Relaxed structures from a DFT study of the CsCl-type NiAl(110) / Si-terminated fluorite NiSi2(111) junction

They can include metastable forms and reference structures, such as a clean host or a free molecule. Learned potentials proposed many of the starting structures, and made any amorphous part.

The stack (60 Al, 103 Ni and 86 Si atoms), relaxed in r2SCAN under constraints:
249
Lattice="9.9984 0 0 -0.3599 13.8713 0 0 0 35" pbc="T T F"
Ni 1.636 1.156 6.5
Al 4.136 1.156 6.5
Ni 6.636 1.156 6.5
Al 9.135 1.156 6.5
Ni -0.09 3.468 6.5
Al 2.41 3.468 6.5
Ni 4.909 3.468 6.5
Al 7.409 3.468 6.5
Al 0.683 5.78 6.5
Ni 3.183 5.78 6.5
Al 5.682 5.78 6.5
Ni 8.182 5.78 6.5
Ni 1.456 8.092 6.5
Al 3.956 8.092 6.5
Ni 6.456 8.092 6.5
Al 8.955 8.092 6.5
Ni -0.27 10.403 6.5
Al 2.23 10.403 6.5
Ni 4.729 10.403 6.5
Al 7.229 10.403 6.5
Al 0.503 12.715 6.5
Ni 3.003 12.715 6.5
Al 5.503 12.715 6.5
Ni 8.002 12.715 6.5
Ni 0 0 8.522
Al 2.5 0 8.522
Ni 4.999 0 8.522
Al 7.499 0 8.522
Al 0.773 2.312 8.522
Ni 3.273 2.312 8.522
Al 5.772 2.312 8.522
Ni 8.272 2.312 8.522
Ni 1.546 4.624 8.522
Al 4.046 4.624 8.522
Ni 6.546 4.624 8.522
Al 9.045 4.624 8.522
Ni -0.18 6.936 8.522
Al 2.32 6.936 8.522
Ni 4.819 6.936 8.522
Al 7.319 6.936 8.522
Al 0.593 9.248 8.522
Ni 3.093 9.248 8.522
Al 5.592 9.248 8.522
Ni 8.092 9.248 8.522
Ni 1.367 11.559 8.522
Al 3.866 11.559 8.522
Ni 6.366 11.559 8.522
Al 8.865 11.559 8.522
Ni 1.633 1.172 10.525
Al 4.125 1.176 10.539
Ni 6.612 1.179 10.524
Al 9.126 1.162 10.523
Al 2.387 3.482 10.537
Ni 4.874 3.497 10.528
Al 7.371 3.497 10.539
Ni 9.867 3.481 10.535
Al 0.665 5.797 10.533
Ni 8.149 5.788 10.527
Ni 6.492 8.072 10.511
Ni -0.207 10.376 10.545
Ni 4.776 10.395 10.542
Al 7.277 10.392 10.532
Al 0.53 12.708 10.522
Ni 3.032 12.728 10.539
Al 5.515 12.721 10.532
Ni 8.031 12.709 10.518
Ni 3.154 5.796 10.568
Al 5.665 5.795 10.556
Ni 1.491 8.088 10.558
Al 3.976 8.091 10.564
Al 8.999 8.075 10.56
Al 2.282 10.389 10.568
Al 2.485 0.066 12.537
Al 0.735 2.317 12.531
Ni 8.204 2.336 12.517
Al 5.709 2.374 12.532
Ni 1.475 4.65 12.507
Al 5.703 9.208 12.518
Ni 6.423 11.548 12.543
Al 8.94 11.525 12.525
Al 3.932 11.556 12.522
Ni -0.345 13.857 12.512
Al 7.135 13.857 12.463
Ni 4.976 0.037 12.58
Ni 3.24 2.357 12.583
Al 9.003 4.648 12.571
Al 3.99 4.701 12.58
Ni 6.466 4.676 12.617
Ni -0.077 6.903 12.634
Al 7.365 6.938 12.591
Ni 4.88 6.971 12.603
Ni 8.193 9.233 12.566
Al 0.689 9.269 12.601
Ni 1.432 11.612 12.564
Al 2.38 6.918 12.685
Ni 3.238 9.175 12.691
Al 9.052 1.123 14.436
Ni 6.632 1.157 14.366
Ni 4.861 10.326 14.446
Ni 7.992 12.658 14.418
Ni 3.003 12.806 14.443
Ni -0.07 3.481 14.509
Al 2.299 3.54 14.487
Ni 4.796 3.589 14.499
Al 9.095 8.079 14.509
Al 7.298 10.371 14.525
Al 2.391 10.52 14.508
Al 0.504 12.742 14.536
Ni 1.486 1.146 14.599
Al 7.382 3.434 14.579
Ni 8.224 5.79 14.605
Ni 6.544 8.113 14.611
Ni 1.559 8.187 14.618
Al 5.548 12.712 14.561
Al 4.156 1.242 14.692
Al 5.659 5.823 14.706
Ni -0.248 10.442 14.743
Al 0.765 5.827 14.839
Al 4.006 7.992 14.945
Ni 3.196 5.622 15.567
Si 0.067 2.284 16.44
Si 8.754 12.149 16.439
Si 2.378 13.643 16.41
Si 6.323 0.975 16.521
Si 3.736 3.443 16.524
Si 1.325 9.63 16.485
Si 5.037 11.04 16.523
Si 7.488 4.986 16.588
Si 7.852 8.307 16.609
Ni 2.146 7.564 17.048
Ni 0.572 0.086 17.104
Ni 1.516 3.954 17.051
Ni 5.71 8.928 17.089
Ni 2.874 11.421 17.138
Ni 7.856 2.623 17.177
Ni 5.197 5.065 17.183
Ni 6.561 12.691 17.154
Ni 4.188 1.339 17.326
Ni 9.284 10.105 17.314
Si 3.558 9.238 17.814
Si 8.421 0.485 17.88
Si 2.026 1.798 17.897
Si 9.363 4.36 17.883
Si 2.969 5.597 17.869
Si 6.423 6.835 17.929
Si 0.001 7.901 17.869
Si 7.152 10.565 17.924
Si 0.778 11.836 17.924
Si 4.396 13.073 17.923
Si 5.722 2.989 17.971
Si 8.599 6.396 19.323
Si 0.565 0.096 19.431
Si 1.433 3.936 19.388
Si 2.174 7.612 19.355
Si 5.724 8.902 19.41
Si 2.948 11.412 19.439
Si 7.822 2.618 19.465
Si 5.007 5.139 19.456
Si 9.361 10.137 19.536
Si 6.586 12.681 19.464
Si 4.178 1.359 19.564
Ni 8.409 0.489 20.229
Ni 1.997 1.793 20.233
Ni 9.258 4.299 20.233
Ni 2.869 5.548 20.248
Ni 6.455 6.822 20.247
Ni 3.599 9.313 20.211
Ni 4.43 13.077 20.249
Ni 5.656 3.026 20.285
Ni 0.047 8.051 20.262
Ni 7.192 10.57 20.257
Ni 0.809 11.857 20.252
Si 6.262 0.896 21.015
Si 9.855 2.177 21.019
Si 3.477 3.443 21.017
Si 7.101 4.709 21.019
Si 0.699 5.957 21.011
Si 4.279 7.226 21.008
Si 7.887 8.472 21.021
Si 1.472 9.736 21.01
Si 5.049 10.975 21.021
Si 8.66 12.25 21.018
Si 2.274 13.528 21.006
Si 8.388 0.494 22.571
Si 1.993 1.755 22.571
Si 5.596 3.016 22.571
Si 9.199 4.277 22.571
Si 2.804 5.538 22.571
Si 6.407 6.799 22.571
Si 0.012 8.06 22.571
Si 3.615 9.321 22.571
Si 7.218 10.582 22.571
Si 0.822 11.843 22.571
Si 4.425 13.104 22.571
Ni 6.234 0.906 23.345
Ni 9.837 2.167 23.345
Ni 3.442 3.428 23.345
Ni 7.045 4.689 23.345
Ni 0.649 5.95 23.345
Ni 4.252 7.211 23.345
Ni 7.856 8.472 23.345
Ni 1.46 9.733 23.345
Ni 5.063 10.994 23.345
Ni 8.666 12.255 23.345
Ni 2.271 13.516 23.345
Si 0.477 0.057 24.119
Si 4.08 1.318 24.119
Si 7.683 2.579 24.119
Si 1.287 3.84 24.119
Si 4.89 5.101 24.119
Si 8.493 6.362 24.119
Si 2.098 7.623 24.119
Si 5.701 8.884 24.119
Si 9.304 10.145 24.119
Si 2.909 11.406 24.119
Si 6.512 12.667 24.119
Si 6.204 0.895 25.675
Si 9.807 2.156 25.675
Si 3.412 3.417 25.675
Si 7.015 4.678 25.675
Si 0.62 5.939 25.675
Si 4.223 7.2 25.675
Si 7.826 8.461 25.675
Si 1.43 9.722 25.675
Si 5.034 10.983 25.675
Si 8.637 12.244 25.675
Si 2.241 13.505 25.675
Ni 0.447 0.046 26.449
Ni 4.05 1.307 26.449
Ni 7.653 2.568 26.449
Ni 1.258 3.829 26.449
Ni 4.861 5.09 26.449
Ni 8.464 6.351 26.449
Ni 2.068 7.612 26.449
Ni 5.671 8.873 26.449
Ni 9.274 10.134 26.449
Ni 2.879 11.395 26.449
Ni 6.482 12.656 26.449
Si 8.291 0.458 27.223
Si 1.895 1.719 27.223
Si 5.498 2.98 27.223
Si 9.102 4.241 27.223
Si 2.706 5.502 27.223
Si 6.309 6.763 27.223
Si -0.086 8.024 27.223
Si 3.517 9.285 27.223
Si 7.12 10.546 27.223
Si 0.725 11.807 27.223
Si 4.328 13.068 27.223

The stack (58 Al, 102 Ni and 88 Si atoms), relaxed in r2SCAN under constraints:
248
Lattice="9.9984 0 0 -0.3599 13.8713 0 0 0 35" pbc="T T F"
Ni 1.636 1.156 6.5
Al 4.136 1.156 6.5
Ni 6.636 1.156 6.5
Al 9.135 1.156 6.5
Ni -0.09 3.468 6.5
Al 2.41 3.468 6.5
Ni 4.909 3.468 6.5
Al 7.409 3.468 6.5
Al 0.683 5.78 6.5
Ni 3.183 5.78 6.5
Al 5.682 5.78 6.5
Ni 8.182 5.78 6.5
Ni 1.456 8.092 6.5
Al 3.956 8.092 6.5
Ni 6.456 8.092 6.5
Al 8.955 8.092 6.5
Ni -0.27 10.403 6.5
Al 2.23 10.403 6.5
Ni 4.729 10.403 6.5
Al 7.229 10.403 6.5
Al 0.503 12.715 6.5
Ni 3.003 12.715 6.5
Al 5.503 12.715 6.5
Ni 8.002 12.715 6.5
Ni 0 0 8.522
Al 2.5 0 8.522
Ni 4.999 0 8.522
Al 7.499 0 8.522
Al 0.773 2.312 8.522
Ni 3.273 2.312 8.522
Al 5.772 2.312 8.522
Ni 8.272 2.312 8.522
Ni 1.546 4.624 8.522
Al 4.046 4.624 8.522
Ni 6.546 4.624 8.522
Al 9.045 4.624 8.522
Ni -0.18 6.936 8.522
Al 2.32 6.936 8.522
Ni 4.819 6.936 8.522
Al 7.319 6.936 8.522
Al 0.593 9.248 8.522
Ni 3.093 9.248 8.522
Al 5.592 9.248 8.522
Ni 8.092 9.248 8.522
Ni 1.367 11.559 8.522
Al 3.866 11.559 8.522
Ni 6.366 11.559 8.522
Al 8.865 11.559 8.522
Ni 1.635 1.146 10.54
Al 4.142 1.156 10.524
Al 9.125 1.158 10.528
Ni -0.058 3.463 10.524
Al 2.435 3.463 10.527
Al 7.427 3.467 10.532
Al 0.714 5.787 10.54
Ni 3.217 5.757 10.535
Al 5.701 5.785 10.521
Ni 8.215 5.809 10.511
Ni 1.469 8.11 10.541
Al 3.973 8.082 10.529
Ni 6.472 8.1 10.532
Al 8.96 8.119 10.543
Al 2.232 10.431 10.538
Al 7.244 10.386 10.501
Ni 9.721 10.426 10.507
Al 0.501 12.724 10.529
Ni 6.631 1.161 10.591
Ni 4.94 3.463 10.563
Ni 4.719 10.41 10.571
Ni 2.973 12.72 10.576
Al 5.473 12.74 10.552
Ni 7.981 12.728 10.559
Ni 6.416 11.487 12.403
Ni 9.993 0.01 12.51
Ni 4.922 0.076 12.529
Al 0.818 2.289 12.549
Ni 3.321 2.322 12.496
Ni 8.319 2.307 12.547
Ni 6.609 4.676 12.498
Al 9.104 4.667 12.466
Al 2.369 6.887 12.497
Al 7.342 6.995 12.535
Al 0.575 9.31 12.489
Ni 3.091 9.252 12.502
Ni 1.645 4.579 12.568
Al 4.115 4.578 12.608
Ni 4.876 6.917 12.557
Ni -0.177 7.009 12.576
Al 5.579 9.247 12.588
Ni 8.052 9.307 12.641
Ni 1.342 11.632 12.577
Al 8.837 11.628 12.571
Al 2.498 0.071 12.668
Al 5.77 2.31 12.698
Al 3.939 11.581 12.657
Al 7.081 13.844 12.675
Ni 1.519 8.131 14.349
Ni 5.605 12.693 14.283
Ni -0.063 3.578 14.429
Al 7.485 3.567 14.418
Ni 9.717 10.473 14.415
Al 9.157 1.183 14.487
Al 2.382 3.239 14.547
Al 5.734 5.748 14.525
Al 0.768 5.837 14.53
Ni 8.242 5.845 14.451
Al 3.93 8.076 14.485
Al 2.284 10.399 14.493
Ni 3.191 5.67 14.561
Ni 6.385 8.047 14.624
Al 7.037 10.612 14.601
Al 0.543 12.761 14.636
Ni 3.114 12.803 14.6
Al 9.042 8.189 14.683
Ni 6.748 1.222 14.769
Ni 4.822 3.369 14.925
Si 3.595 1.685 16.305
Si 5.283 9.211 16.34
Si 5.956 13.075 16.356
Si 0.645 4.055 16.507
Si 4.247 5.252 16.511
Si 7.843 6.726 16.456
Si 1.46 7.919 16.518
Si 8.823 10.452 16.476
Si 2.409 11.811 16.512
Si 9.963 0.331 16.618
Si 6.898 2.759 16.584
Ni 8.451 4.516 17.088
Ni 3.041 9.602 17.091
Ni 6.631 10.894 17.149
Ni 7.764 0.758 17.25
Ni 2.075 5.77 17.188
Ni 5.731 7.06 17.219
Ni 3.823 13.446 17.205
Ni 1.404 2.032 17.273
Ni 9.322 8.335 17.332
Ni 0.254 12.105 17.267
Ni 4.909 3.275 17.455
Si 9.186 2.457 17.938
Si -0.068 6.19 17.932
Si 3.571 7.466 17.912
Si 4.477 11.3 17.884
Si 8.057 12.527 17.922
Si 5.583 1.156 18.023
Si 2.766 3.688 18.026
Si 6.368 4.974 17.983
Si 7.178 8.761 17.976
Si 0.866 9.987 17.955
Si 1.689 13.823 17.987
Si 2.975 9.59 19.443
Si 7.709 0.753 19.534
Si 8.495 4.54 19.456
Si 2.108 5.796 19.502
Si 5.721 7.07 19.517
Si 6.558 10.866 19.48
Si 0.174 12.11 19.549
Si 3.765 13.381 19.513
Si 1.326 2.032 19.552
Si 9.322 8.33 19.584
Si 4.899 3.276 19.656
Ni 9.155 2.447 20.286
Ni 6.376 4.973 20.324
Ni -0.046 6.189 20.285
Ni 3.559 7.476 20.278
Ni 7.155 8.755 20.316
Ni 0.821 9.994 20.303
Ni 4.399 11.265 20.266
Ni 8.008 12.522 20.292
Ni 1.606 13.795 20.325
Ni 5.571 1.155 20.351
Ni 2.741 3.715 20.354
Si 9.803 0.331 21.077
Si 3.407 1.591 21.091
Si 7.012 2.85 21.089
Si 0.591 4.111 21.096
Si 4.208 5.387 21.085
Si 7.813 6.644 21.083
Si 1.417 7.877 21.073
Si 5.007 9.157 21.077
Si 8.642 10.416 21.069
Si 2.252 11.674 21.077
Si 5.851 12.919 21.081
Si 5.533 1.171 22.638
Si 9.136 2.432 22.638
Si 2.74 3.693 22.638
Si 6.343 4.954 22.638
Si -0.052 6.216 22.638
Si 3.551 7.477 22.638
Si 7.154 8.738 22.638
Si 0.759 9.999 22.638
Si 4.362 11.26 22.638
Si 7.965 12.521 22.638
Si 1.57 13.782 22.638
Ni 9.774 0.322 23.411
Ni 3.378 1.583 23.411
Ni 6.981 2.844 23.411
Ni 0.586 4.105 23.411
Ni 4.189 5.366 23.411
Ni 7.792 6.627 23.411
Ni 1.397 7.888 23.411
Ni 5 9.15 23.411
Ni 8.603 10.411 23.411
Ni 2.208 11.672 23.411
Ni 5.811 12.933 23.411
Si 7.619 0.734 24.185
Si 1.224 1.995 24.185
Si 4.827 3.256 24.185
Si 8.43 4.517 24.185
Si 2.035 5.778 24.185
Si 5.638 7.039 24.185
Si 9.241 8.3 24.185
Si 2.846 9.561 24.185
Si 6.449 10.823 24.185
Si 0.053 12.084 24.185
Si 3.656 13.345 24.185
Si 9.744 0.311 25.742
Si 3.349 1.572 25.742
Si 6.952 2.834 25.742
Si 0.556 4.095 25.742
Si 4.159 5.356 25.742
Si 7.762 6.617 25.742
Si 1.367 7.878 25.742
Si 4.97 9.139 25.742
Si 8.573 10.4 25.742
Si 2.178 11.661 25.742
Si 5.781 12.922 25.742
Ni 7.59 0.723 26.515
Ni 1.194 1.984 26.515
Ni 4.797 3.245 26.515
Ni 8.4 4.506 26.515
Ni 2.005 5.768 26.515
Ni 5.608 7.029 26.515
Ni 9.211 8.29 26.515
Ni 2.816 9.551 26.515
Ni 6.419 10.812 26.515
Ni 0.023 12.073 26.515
Ni 3.627 13.334 26.515
Si 5.435 1.135 27.289
Si 9.038 2.396 27.289
Si 2.643 3.657 27.289
Si 6.246 4.918 27.289
Si -0.149 6.179 27.289
Si 3.454 7.441 27.289
Si 7.057 8.702 27.289
Si 0.661 9.963 27.289
Si 4.264 11.224 27.289
Si 7.868 12.485 27.289
Si 1.472 13.746 27.289

The stack (59 Al, 102 Ni and 86 Si atoms), relaxed in r2SCAN under constraints:
247
Lattice="9.9984 0 0 -0.3599 13.8713 0 0 0 35" pbc="T T F"
Ni 1.636 1.156 6.5
Al 4.136 1.156 6.5
Ni 6.636 1.156 6.5
Al 9.135 1.156 6.5
Ni -0.09 3.468 6.5
Al 2.41 3.468 6.5
Ni 4.909 3.468 6.5
Al 7.409 3.468 6.5
Al 0.683 5.78 6.5
Ni 3.183 5.78 6.5
Al 5.682 5.78 6.5
Ni 8.182 5.78 6.5
Ni 1.456 8.092 6.5
Al 3.956 8.092 6.5
Ni 6.456 8.092 6.5
Al 8.955 8.092 6.5
Ni -0.27 10.403 6.5
Al 2.23 10.403 6.5
Ni 4.729 10.403 6.5
Al 7.229 10.403 6.5
Al 0.503 12.715 6.5
Ni 3.003 12.715 6.5
Al 5.503 12.715 6.5
Ni 8.002 12.715 6.5
Ni 0 0 8.522
Al 2.5 0 8.522
Ni 4.999 0 8.522
Al 7.499 0 8.522
Al 0.773 2.312 8.522
Ni 3.273 2.312 8.522
Al 5.772 2.312 8.522
Ni 8.272 2.312 8.522
Ni 1.546 4.624 8.522
Al 4.046 4.624 8.522
Ni 6.546 4.624 8.522
Al 9.045 4.624 8.522
Ni -0.18 6.936 8.522
Al 2.32 6.936 8.522
Ni 4.819 6.936 8.522
Al 7.319 6.936 8.522
Al 0.593 9.248 8.522
Ni 3.093 9.248 8.522
Al 5.592 9.248 8.522
Ni 8.092 9.248 8.522
Ni 1.367 11.559 8.522
Al 3.866 11.559 8.522
Ni 6.366 11.559 8.522
Al 8.865 11.559 8.522
Ni 1.625 1.185 10.546
Al 4.121 1.176 10.529
Ni 6.6 1.178 10.512
Al 9.127 1.18 10.519
Ni 4.868 3.492 10.537
Al 7.378 3.498 10.546
Ni 1.504 8.083 10.548
Al 3.978 8.086 10.549
Ni 6.504 8.076 10.498
Ni -0.202 10.384 10.523
Ni 4.762 10.402 10.524
Al 7.268 10.398 10.516
Al 0.53 12.715 10.507
Ni 3.025 12.729 10.537
Al 5.508 12.721 10.525
Ni 8.022 12.725 10.511
Al 2.375 3.5 10.568
Ni 9.866 3.482 10.56
Al 0.687 5.779 10.585
Ni 3.173 5.796 10.585
Al 5.675 5.789 10.556
Ni 8.18 5.778 10.551
Al 9.005 8.073 10.556
Al 2.273 10.392 10.561
Al 7.473 0.013 12.461
Al 2.479 0.077 12.546
Ni 3.286 2.346 12.519
Al 5.735 2.366 12.539
Ni 8.248 2.356 12.521
Al 5.671 9.21 12.471
Ni 8.145 9.238 12.537
Al 3.91 11.542 12.502
Ni 6.409 11.548 12.526
Al 8.924 11.522 12.478
Ni -0.356 13.864 12.467
Ni 4.962 0.022 12.561
Al 0.808 2.325 12.615
Ni 1.508 4.637 12.645
Al 3.963 4.669 12.632
Ni 6.475 4.673 12.612
Al 9.023 4.668 12.642
Al 7.35 6.934 12.574
Ni 4.86 6.957 12.583
Al 0.666 9.272 12.557
Ni 1.393 11.622 12.563
Ni -0.101 6.918 12.655
Al 2.365 6.886 12.686
Ni 3.203 9.153 12.656
Ni 8.029 12.664 14.337
Al 9.109 1.117 14.39
Ni 6.654 1.182 14.393
Ni 4.822 10.305 14.396
Ni 2.977 12.751 14.405
Ni 4.785 3.532 14.5
Ni 6.429 8.085 14.535
Ni 1.508 8.16 14.544
Al 9.06 8.173 14.49
Al 7.265 10.355 14.527
Al 2.347 10.479 14.498
Al 0.493 12.827 14.515
Al 4.13 1.173 14.624
Ni -0.036 3.481 14.56
Al 7.423 3.456 14.557
Ni 9.71 10.472 14.631
Al 5.558 12.695 14.566
Al 5.557 5.79 14.657
Ni 8.102 5.927 14.736
Al 0.664 5.814 14.872
Al 3.929 7.963 14.919
Ni 3.059 5.505 15.274
Si 3.335 3.285 16.205
Si 1.145 9.522 16.395
Si 8.521 12.039 16.385
Si 2.167 13.427 16.374
Si 6.065 0.831 16.483
Si 9.728 2.202 16.455
Si 7.678 7.624 16.455
Si 4.864 10.921 16.482
Si 7.223 4.921 16.588
Ni 1.92 7.424 16.948
Ni 1.218 3.834 16.983
Ni 4.89 4.883 17.005
Ni 5.594 8.773 16.993
Ni -0.045 13.819 17.004
Ni 7.532 2.522 17.128
Ni 9.058 9.954 17.135
Ni 2.694 11.248 17.128
Ni 3.882 1.213 17.183
Ni 6.329 12.593 17.162
Si 2.704 5.432 17.694
Si 3.396 9.063 17.722
Si 8.181 0.386 17.824
Si 1.75 1.668 17.783
Si 9.766 7.783 17.779
Si 0.558 11.689 17.825
Si 5.367 2.847 17.868
Si 9.082 4.223 17.857
Si 6.022 6.664 17.861
Si 6.961 10.445 17.854
Si 4.156 12.953 17.871
Si 1.182 3.78 19.298
Si 4.723 4.958 19.324
Si 8.365 6.234 19.286
Si 1.954 7.455 19.25
Si 5.522 8.762 19.321
Si -0.038 13.813 19.344
Si 3.922 1.214 19.444
Si 7.541 2.478 19.401
Si 9.12 9.967 19.389
Si 2.727 11.255 19.401
Si 6.355 12.53 19.429
Ni 1.755 1.63 20.137
Ni 6.207 6.645 20.14
Ni 3.39 9.149 20.129
Ni 8.17 0.35 20.159
Ni 5.383 2.877 20.198
Ni 9.012 4.125 20.181
Ni 2.618 5.393 20.151
Ni -0.184 7.898 20.165
Ni 6.972 10.417 20.189
Ni 0.562 11.688 20.154
Ni 4.189 12.945 20.18
Si 6.015 0.758 20.935
Si 9.619 2.02 20.94
Si 3.215 3.288 20.934
Si 6.844 4.545 20.936
Si 0.456 5.801 20.924
Si 4.038 7.06 20.921
Si 7.649 8.311 20.929
Si 1.242 9.573 20.915
Si 4.821 10.828 20.935
Si 8.429 12.099 20.937
Si 2.025 13.37 20.921
Si 8.144 0.339 22.487
Si 1.749 1.6 22.487
Si 5.352 2.861 22.487
Si 8.955 4.122 22.487
Si 2.56 5.383 22.487
Si 6.163 6.644 22.487
Si 9.766 7.905 22.487
Si 3.37 9.166 22.487
Si 6.973 10.427 22.487
Si 0.578 11.688 22.487
Si 4.181 12.949 22.487
Ni 5.99 0.751 23.26
Ni 9.593 2.012 23.26
Ni 3.198 3.273 23.26
Ni 6.801 4.534 23.26
Ni 0.405 5.795 23.26
Ni 4.008 7.056 23.26
Ni 7.611 8.317 23.26
Ni 1.216 9.578 23.26
Ni 4.819 10.839 23.26
Ni 8.422 12.1 23.26
Ni 2.027 13.361 23.26
Si 3.835 1.163 24.034
Si 7.438 2.424 24.034
Si 1.043 3.685 24.034
Si 4.646 4.946 24.034
Si 8.249 6.207 24.034
Si 1.854 7.468 24.034
Si 5.457 8.729 24.034
Si 9.06 9.99 24.034
Si 2.665 11.251 24.034
Si 6.268 12.512 24.034
Si -0.128 13.773 24.034
Si 5.96 0.74 25.591
Si 9.563 2.001 25.591
Si 3.168 3.262 25.591
Si 6.771 4.523 25.591
Si 0.375 5.784 25.591
Si 3.979 7.045 25.591
Si 7.582 8.306 25.591
Si 1.186 9.567 25.591
Si 4.789 10.828 25.591
Si 8.392 12.089 25.591
Si 1.997 13.351 25.591
Ni 3.806 1.152 26.364
Ni 7.409 2.413 26.364
Ni 1.013 3.674 26.364
Ni 4.616 4.935 26.364
Ni 8.219 6.196 26.364
Ni 1.824 7.457 26.364
Ni 5.427 8.718 26.364
Ni 9.03 9.979 26.364
Ni 2.635 11.24 26.364
Ni 6.238 12.501 26.364
Ni -0.157 13.762 26.364
Si 8.047 0.303 27.138
Si 1.651 1.564 27.138
Si 5.254 2.825 27.138
Si 8.857 4.086 27.138
Si 2.462 5.347 27.138
Si 6.065 6.608 27.138
Si 9.668 7.869 27.138
Si 3.273 9.13 27.138
Si 6.876 10.391 27.138
Si 0.481 11.652 27.138
Si 4.084 12.913 27.138

One of the parted halves (60 Al and 60 Ni atoms), relaxed in r2SCAN with the first 48 atoms held:
120
Lattice="9.9984 0 0 -0.3599 13.8713 0 0 0 35" pbc="T T F"
Ni 1.636 1.156 6.5
Al 4.136 1.156 6.5
Ni 6.636 1.156 6.5
Al 9.135 1.156 6.5
Ni -0.09 3.468 6.5
Al 2.41 3.468 6.5
Ni 4.909 3.468 6.5
Al 7.409 3.468 6.5
Al 0.683 5.78 6.5
Ni 3.183 5.78 6.5
Al 5.682 5.78 6.5
Ni 8.182 5.78 6.5
Ni 1.456 8.092 6.5
Al 3.956 8.092 6.5
Ni 6.456 8.092 6.5
Al 8.955 8.092 6.5
Ni -0.27 10.403 6.5
Al 2.23 10.403 6.5
Ni 4.729 10.403 6.5
Al 7.229 10.403 6.5
Al 0.503 12.715 6.5
Ni 3.003 12.715 6.5
Al 5.503 12.715 6.5
Ni 8.002 12.715 6.5
Ni 0 0 8.522
Al 2.5 0 8.522
Ni 4.999 0 8.522
Al 7.499 0 8.522
Al 0.773 2.312 8.522
Ni 3.273 2.312 8.522
Al 5.772 2.312 8.522
Ni 8.272 2.312 8.522
Ni 1.546 4.624 8.522
Al 4.046 4.624 8.522
Ni 6.546 4.624 8.522
Al 9.045 4.624 8.522
Ni -0.18 6.936 8.522
Al 2.32 6.936 8.522
Ni 4.819 6.936 8.522
Al 7.319 6.936 8.522
Al 0.593 9.248 8.522
Ni 3.093 9.248 8.522
Al 5.592 9.248 8.522
Ni 8.092 9.248 8.522
Ni 1.367 11.559 8.522
Al 3.866 11.559 8.522
Ni 6.366 11.559 8.522
Al 8.865 11.559 8.522
Ni 1.635 1.159 10.547
Al 4.135 1.156 10.536
Ni 6.634 1.157 10.549
Al 9.135 1.157 10.536
Ni -0.088 3.47 10.545
Al 2.411 3.469 10.536
Ni 4.909 3.467 10.547
Al 7.409 3.469 10.536
Al 0.685 5.781 10.536
Ni 3.185 5.78 10.548
Al 5.684 5.78 10.536
Ni 8.184 5.78 10.546
Ni 1.459 8.091 10.546
Al 3.957 8.092 10.536
Ni 6.455 8.093 10.545
Al 8.956 8.091 10.536
Ni -0.27 10.402 10.546
Al 2.23 10.404 10.535
Ni 4.729 10.404 10.549
Al 7.229 10.404 10.535
Al 0.504 12.716 10.536
Ni 3.004 12.715 10.546
Al 5.503 12.716 10.536
Ni 8.002 12.716 10.546
Ni 0 0.001 12.536
Ni 4.999 0.002 12.54
Ni 3.274 2.313 12.539
Ni 8.272 2.313 12.539
Ni 1.548 4.627 12.538
Ni 6.548 4.627 12.538
Ni -0.178 6.937 12.539
Ni 4.821 6.937 12.538
Ni 3.095 9.249 12.537
Ni 8.093 9.248 12.537
Ni 1.367 11.559 12.537
Ni 6.365 11.561 12.537
Al 2.5 0.001 12.57
Al 7.499 0.001 12.571
Al 0.774 2.314 12.572
Al 5.773 2.315 12.572
Al 4.048 4.625 12.572
Al 9.046 4.625 12.571
Al 2.322 6.937 12.572
Al 7.32 6.937 12.57
Al 0.594 9.249 12.57
Al 5.594 9.248 12.571
Al 3.866 11.561 12.571
Al 8.866 11.56 12.571
Ni 1.639 1.156 14.477
Ni 6.637 1.158 14.478
Ni -0.09 3.471 14.477
Ni 4.91 3.469 14.479
Ni 3.183 5.781 14.478
Ni 8.182 5.783 14.479
Ni 1.456 8.093 14.475
Ni 6.457 8.092 14.477
Ni -0.267 10.404 14.476
Ni 4.731 10.405 14.476
Ni 3.004 12.717 14.478
Ni 8.002 12.718 14.476
Al 4.137 1.158 14.665
Al 9.137 1.158 14.662
Al 2.409 3.47 14.663
Al 7.41 3.47 14.664
Al 0.684 5.782 14.665
Al 5.683 5.781 14.664
Al 3.956 8.093 14.664
Al 8.956 8.094 14.665
Al 2.232 10.404 14.664
Al 7.231 10.405 14.663
Al 0.504 12.717 14.663
Al 5.504 12.717 14.666
